Relaxed structures: bilayer WS2 (group 160)

The layers stand free in vacuum.

One layer alone (2 S and 1 W atoms), relaxed in r2SCAN+rVV10:
3
Lattice="3.1705 0 0 -1.5853 2.7457 0 0 0 25.92" pbc="T T F"
S 0 0 14.528
W 1.585 0.915 16.09
S 0 0 17.652
